Relaxed structures: Pm-3m NdCd(110) on Pmmn Ag3Sn(100)

7 cells of NdCd(110) on 5 of Ag3Sn(100), with [2-21] along [012]; the film is strained by +4.9% and +2.5% in the plane and −3.3% along its normal. The learned potential PET-MAD placed the film on the substrate, for up to three pairs of terminations. DFT then relaxed up to 6 Å on each side of the interface, with the rest of the substrate held and the rest of the film rigid, and the same atoms of each slab alone.

The interface (75 Ag, 35 Cd, 35 Nd and 25 Sn atoms), relaxed in r2SCAN+rVV10:
170
Lattice="-10.3303 6.0215 0 -5.1652 -12.0431 0 0 0 38.4" pbc="T T F"
Sn -14.597 -6.018 7.559
Sn -9.432 -6.018 7.559
Sn -4.267 -6.018 7.559
Sn -9.432 0.003 7.559
Sn -4.267 0.003 7.559
Ag -6.883 -10.555 7.815
Ag -9.427 -9.033 7.8
Ag -4.262 -9.033 7.8
Ag -12.048 -7.508 7.816
Ag -6.883 -7.508 7.816
Ag -12.048 -4.533 7.815
Ag -6.883 -4.533 7.815
Ag -9.427 -3.012 7.8
Ag -4.262 -3.012 7.8
Ag -12.048 -1.486 7.816
Ag -6.883 -1.486 7.816
Ag -1.718 -1.486 7.816
Ag -12.048 1.488 7.815
Ag -6.883 1.488 7.815
Ag -9.427 3.01 7.8
Sn -6.057 -9.03 10.175
Ag -8.623 -7.482 10.156
Ag -3.458 -7.482 10.156
Ag -11.184 -6.02 10.163
Ag -6.019 -6.02 10.163
Ag -13.785 -4.559 10.156
Ag -8.62 -4.559 10.156
Ag -3.455 -4.559 10.156
Sn -11.222 -3.008 10.175
Sn -6.057 -3.008 10.175
Ag -8.623 -1.461 10.156
Ag -3.458 -1.461 10.156
Ag -11.184 0.001 10.163
Ag -6.019 0.001 10.163
Ag -0.854 0.001 10.163
Ag -8.62 1.463 10.156
Ag -3.455 1.463 10.156
Sn -11.222 3.013 10.175
Sn -6.057 3.013 10.175
Ag -8.623 4.561 10.156
Ag -6.906 -10.537 12.564
Ag -9.436 -9.032 12.564
Ag -4.271 -9.032 12.564
Ag -12.071 -7.528 12.564
Ag -6.906 -7.528 12.564
Sn -14.627 -6.022 12.564
Sn -9.462 -6.022 12.564
Sn -4.296 -6.022 12.564
Ag -12.071 -4.516 12.564
Ag -6.905 -4.516 12.564
Ag -9.436 -3.011 12.564
Ag -4.271 -3.011 12.564
Ag -12.071 -1.506 12.564
Ag -6.906 -1.506 12.564
Ag -1.74 -1.506 12.564
Sn -9.462 0 12.564
Sn -4.296 0 12.564
Ag -12.071 1.506 12.564
Ag -6.906 1.506 12.564
Ag -9.436 3.011 12.564
Sn -6.118 -2.966 14.789
Sn -6.013 3.076 14.834
Sn -6.126 -9.058 14.857
Ag -3.367 -4.654 14.93
Sn -11.212 -2.979 14.935
Ag -3.375 -1.516 14.891
Ag -6.017 0.012 14.936
Ag -8.618 1.527 14.945
Sn -11.176 2.931 14.949
Ag -8.635 -7.54 14.976
Ag -3.477 -7.522 14.956
Ag -11.19 -5.993 14.987
Ag -6.144 -6.001 14.984
Ag -13.73 -4.528 14.982
Ag -8.674 -4.495 14.983
Ag -8.599 -1.45 15.039
Ag -0.836 -0.073 15.03
Ag -3.41 1.407 14.975
Ag -8.574 4.552 15.041
Ag -11.199 -0.043 15.102
Ag -4.393 -3.117 16.985
Ag -6.816 1.67 17.122
Ag -4.506 -9 17.207
Ag -7.024 -4.052 17.268
Ag -6.859 -10.625 17.38
Ag -9.418 -9.297 17.368
Ag -7.04 -7.68 17.393
Ag -11.851 -7.536 17.4
Sn -9.292 -5.961 17.404
Sn -4.568 -6.032 17.393
Sn -14.505 -5.898 17.427
Ag -11.912 -4.519 17.411
Ag -1.75 -1.905 17.382
Ag -6.821 -1.227 17.434
Sn -4.133 -0.211 17.417
Sn -9.41 0.23 17.407
Ag -9.547 -2.793 17.509
Ag -12.3 -1.672 17.46
Ag -12.285 1.251 17.614
Ag -9.327 3.218 17.634
Cd -6.716 -9.013 19.904
Cd -13.252 -7.21 19.922
Nd -6.854 -5.547 19.878
Cd -10.192 -4.363 19.914
Nd -13.611 -3.666 19.926
Nd -4.001 -2.688 19.873
Cd -7.458 -2.261 19.926
Cd -11.013 2.401 19.888
Nd -9.936 -7.796 20.008
Cd -3.405 -6.151 20.027
Nd -1.008 -0.312 19.986
Nd -7.614 1.396 19.956
Nd -10.615 -1.059 20.063
Cd -4.186 0.958 20.05
Cd -5.386 -4.177 22.546
Nd -5.031 -7.577 22.58
Cd -8.295 -6.761 22.645
Nd -11.709 -5.836 22.581
Cd -14.978 -5.05 22.622
Nd -8.735 -3.347 22.635
Cd -12.045 -2.467 22.637
Cd -2.445 -1.592 22.614
Nd -5.777 -0.728 22.557
Nd -12.396 1.085 22.624
Cd -6.092 2.676 22.619
Nd -9.45 3.568 22.592
Nd -7.953 -10.151 22.682
Cd -9.033 0.108 22.662
Cd -6.629 -8.74 25.242
Nd -9.95 -7.88 25.242
Cd -13.27 -7.019 25.242
Cd -3.678 -6.159 25.242
Nd -6.998 -5.299 25.242
Cd -10.319 -4.439 25.242
Nd -13.639 -3.579 25.242
Nd -4.047 -2.718 25.242
Cd -7.367 -1.858 25.242
Nd -10.688 -0.998 25.242
Nd -1.095 -0.138 25.242
Cd -4.416 0.722 25.242
Nd -7.736 1.583 25.242
Cd -11.057 2.443 25.242
Nd -8.105 -10.039 27.924
Nd -5.153 -7.458 27.924
Nd -11.794 -5.738 27.924
Nd -2.202 -4.877 27.924
Nd -8.843 -3.157 27.924
Nd -5.891 -0.576 27.924
Nd -9.58 3.725 27.924
Cd -4.781 -10.887 28.047
Cd -8.47 -6.586 28.047
Cd -5.519 -4.005 28.047
Cd -12.16 -2.285 28.047
Cd -2.567 -1.425 28.047
Cd -9.208 0.296 28.047
Cd -6.256 2.876 28.047
Cd -6.618 -8.752 30.586
Cd -13.259 -7.032 30.586
Cd -3.667 -6.172 30.586
Cd -10.308 -4.451 30.586
Cd -7.356 -1.871 30.586
Cd -4.405 0.71 30.586
Cd -11.046 2.431 30.586
Nd -9.937 -7.896 30.666
Nd -6.986 -5.315 30.666
Nd -13.627 -3.595 30.666
Nd -4.034 -2.735 30.666
Nd -10.675 -1.014 30.666
Nd -1.083 -0.154 30.666
Nd -7.724 1.566 30.666

The strained slab of Pm-3m NdCd(110) alone (35 Cd and 35 Nd atoms), relaxed in r2SCAN+rVV10:
70
Lattice="-10.3303 6.0215 0 -5.1652 -12.0431 0 0 0 24" pbc="T T F"
Cd -6.519 -8.856 6.799
Nd -9.839 -7.995 6.844
Cd -13.16 -7.135 6.798
Cd -3.567 -6.275 6.798
Nd -6.888 -5.414 6.844
Cd -10.208 -4.555 6.798
Nd -13.529 -3.693 6.845
Nd -3.936 -2.833 6.844
Cd -7.257 -1.974 6.798
Nd -10.577 -1.113 6.843
Nd -0.985 -0.253 6.843
Cd -4.305 0.606 6.798
Nd -7.626 1.468 6.844
Cd -10.946 2.327 6.798
Nd -7.999 -10.142 9.372
Nd -5.048 -7.559 9.372
Cd -8.371 -6.696 9.364
Nd -11.688 -5.84 9.372
Cd -15.012 -4.976 9.365
Cd -5.419 -4.115 9.365
Nd -8.737 -3.259 9.372
Cd -12.06 -2.395 9.365
Cd -2.467 -1.535 9.364
Nd -5.786 -0.678 9.372
Cd -9.109 0.186 9.364
Nd -12.426 1.041 9.372
Cd -6.157 2.766 9.365
Nd -9.475 3.623 9.372
Cd -6.521 -8.852 11.996
Nd -9.842 -7.992 11.996
Cd -13.162 -7.132 11.996
Cd -3.57 -6.272 11.996
Nd -6.89 -5.412 11.996
Cd -10.211 -4.551 11.996
Nd -13.531 -3.691 11.996
Nd -3.939 -2.831 11.996
Cd -7.259 -1.971 11.996
Nd -10.58 -1.11 11.996
Nd -0.987 -0.25 11.996
Cd -4.308 0.61 11.996
Nd -7.628 1.47 11.996
Cd -10.948 2.33 11.996
Nd -7.997 -10.151 14.677
Nd -5.045 -7.57 14.677
Nd -11.686 -5.85 14.677
Nd -8.734 -3.269 14.677
Nd -5.783 -0.689 14.677
Nd -12.424 1.032 14.677
Nd -9.472 3.612 14.677
Cd -8.362 -6.699 14.801
Cd -15.003 -4.978 14.801
Cd -5.41 -4.118 14.801
Cd -12.051 -2.397 14.801
Cd -2.459 -1.537 14.801
Cd -9.1 0.183 14.801
Cd -6.148 2.764 14.801
Cd -6.51 -8.865 17.34
Cd -13.151 -7.144 17.34
Cd -3.558 -6.284 17.34
Cd -10.2 -4.564 17.34
Cd -7.248 -1.983 17.34
Cd -4.296 0.598 17.34
Cd -10.937 2.318 17.34
Nd -9.829 -8.008 17.419
Nd -6.878 -5.428 17.419
Nd -13.519 -3.707 17.419
Nd -3.926 -2.847 17.419
Nd -10.567 -1.127 17.419
Nd -0.975 -0.266 17.419
Nd -7.615 1.454 17.419
